Relaxed structures from a DFT study of a vacancy of O in MgO (Fm-3m)

They can include metastable forms, forms that only their symmetry keeps from distorting, and reference structures, such as a clean host or a free molecule. Many lattices were held, and may come from another functional. Learned potentials proposed many of the starting structures, and made any amorphous part.

A supercell with the defect (80 Mg and 79 O atoms, charge +1, net moment 1 μB), relaxed in HSE06:
159
Lattice="4.2038 8.4076 -8.4076 8.4076 8.4076 4.2038 8.4076 -8.4076 4.2038" pbc="T T T"
Mg 4.204 6.305 -6.306
O 6.306 6.327 -6.327
Mg 6.306 8.408 -6.198
O 8.403 2.104 -4.203
Mg 10.494 2.111 -4.205
O 2.104 4.202 -4.202
Mg 4.204 4.204 -4.204
O 6.303 4.206 -4.205
Mg 8.406 4.205 -4.204
O 10.511 4.201 -4.206
Mg 12.602 4.22 -4.205
O 4.209 6.309 -4.207
Mg 6.305 6.296 -4.188
O 8.403 6.309 -4.209
Mg 10.508 6.306 -4.206
O 6.305 8.408 -4.186
Mg 8.415 8.408 -4.19
O 10.504 8.408 -4.21
O 8.403 10.506 -4.209
Mg 10.508 10.509 -4.206
O 10.511 12.614 -4.206
Mg 12.602 12.595 -4.205
O 8.408 0 -2.102
Mg 10.496 0 -2.095
O 12.634 0 -2.124
O 2.102 2.081 -2.08
Mg 4.204 2.103 -2.102
O 6.301 2.099 -2.097
Mg 8.408 2.104 -2.102
O 10.514 2.099 -2.107
Mg 12.612 2.103 -2.102
O 14.713 2.081 -2.124
O 4.201 4.201 -2.098
Mg 6.306 4.203 -2.1
O 8.408 4.204 -2.102
Mg 10.509 4.203 -2.104
O 12.615 4.201 -2.106
Mg 14.713 4.22 -2.093
O 6.306 6.303 -2.098
Mg 8.408 6.304 -2.102
O 10.509 6.304 -2.106
Mg 12.611 6.308 -2.105
O 14.711 6.308 -2.1
Mg 16.812 6.308 -2.101
O 8.408 8.408 -2.102
Mg 10.511 8.408 -2.11
O 12.61 8.408 -2.105
Mg 14.713 8.408 -2.104
O 16.813 8.408 -2.101
Mg 8.408 10.512 -2.102
O 10.509 10.511 -2.106
Mg 12.611 10.507 -2.105
O 14.711 10.507 -2.099
Mg 16.812 10.507 -2.101
Mg 10.509 12.612 -2.104
O 12.615 12.614 -2.106
Mg 14.713 12.595 -2.093
Mg 6.321 -2.111 0
O 8.412 -2.104 -0.001
Mg 10.511 -2.102 -0.002
Mg 4.312 0 0
O 6.324 0 0
Mg 8.416 0 0.001
O 10.515 0 -0.005
Mg 12.603 0 0.015
O 4.182 2.081 0
Mg 6.321 2.111 0.001
O 8.412 2.104 -0.001
Mg 10.511 2.102 -0.002
O 12.616 2.099 -0.003
Mg 14.713 2.111 0.015
Mg 2.102 2.211 0
Mg 4.213 4.22 0.001
O 6.304 4.201 0.002
Mg 8.409 4.205 0
O 10.512 4.206 0.001
Mg 12.611 4.204 0
O 14.711 4.201 -0.002
Mg 16.814 4.203 0
Mg 6.307 6.306 0.002
O 8.412 6.309 0.005
Mg 10.51 6.296 -0.016
O 12.607 6.309 0.003
Mg 14.712 6.306 0.002
O 16.811 6.304 0.001
Mg 18.902 6.296 -0.001
Mg 8.4 8.408 -0.014
O 10.51 8.407 -0.019
Mg 12.62 8.408 -0.015
O 14.708 8.408 0.005
Mg 16.807 8.408 -0.001
O 18.899 8.408 -0.001
Mg 20.911 8.408 -0.001
Mg 10.51 10.519 -0.016
O 12.607 10.507 0.003
Mg 14.712 10.509 0.001
Mg 10.51 8.408 1.994
Mg 6.306 -4.204 2.102
O 8.412 -4.207 2.105
Mg 10.51 -4.187 2.093
Mg 4.204 -2.103 2.102
O 6.303 -2.099 2.097
Mg 8.411 -2.1 2.101
O 10.512 -2.099 2.099
Mg 12.612 -2.1 2.105
O 4.182 0 2.08
Mg 6.321 0 2.11
O 8.41 0 2.101
Mg 10.51 0 2.103
O 12.613 0 2.105
Mg 14.712 0 2.11
Mg 4.204 2.103 2.102
O 6.302 2.099 2.097
Mg 8.411 2.1 2.101
O 10.512 2.1 2.099
Mg 12.612 2.1 2.105
O 14.714 2.104 2.106
O 4.2 4.201 2.098
Mg 6.306 4.204 2.102
O 8.412 4.207 2.105
Mg 10.51 4.188 2.093
O 12.608 4.207 2.106
Mg 14.713 4.205 2.103
O 16.815 4.204 2.102
O 6.309 6.309 2.106
Mg 8.408 6.305 2.102
O 10.51 6.326 2.123
Mg 12.611 6.305 2.102
O 14.709 6.309 2.106
Mg 16.815 6.304 2.102
O 18.922 6.309 2.097
O 8.43 8.408 2.124
O 12.589 8.407 2.124
Mg 14.727 8.408 2.094
O 8.429 -6.327 4.204
O 10.509 -4.184 4.204
O 8.405 -2.099 4.201
Mg 10.509 -2.092 4.204
O 12.614 -2.1 4.206
Mg 8.409 0 4.203
O 10.51 0 4.204
Mg 12.61 0 4.204
O 14.719 0 4.209
O 8.405 2.099 4.201
Mg 10.51 2.092 4.204
O 12.614 2.099 4.206
Mg 14.715 2.102 4.205
O 16.82 2.099 4.208
O 10.509 4.184 4.204
Mg 12.621 4.187 4.205
O 14.712 4.206 4.206
Mg 16.817 4.203 4.203
Mg 10.509 6.197 4.204
O 8.429 6.327 4.203
O 12.59 6.326 4.204
Mg 14.698 0 6.297
O 14.717 2.099 6.31
Mg 16.815 2.103 6.306
O 12.607 4.207 6.302
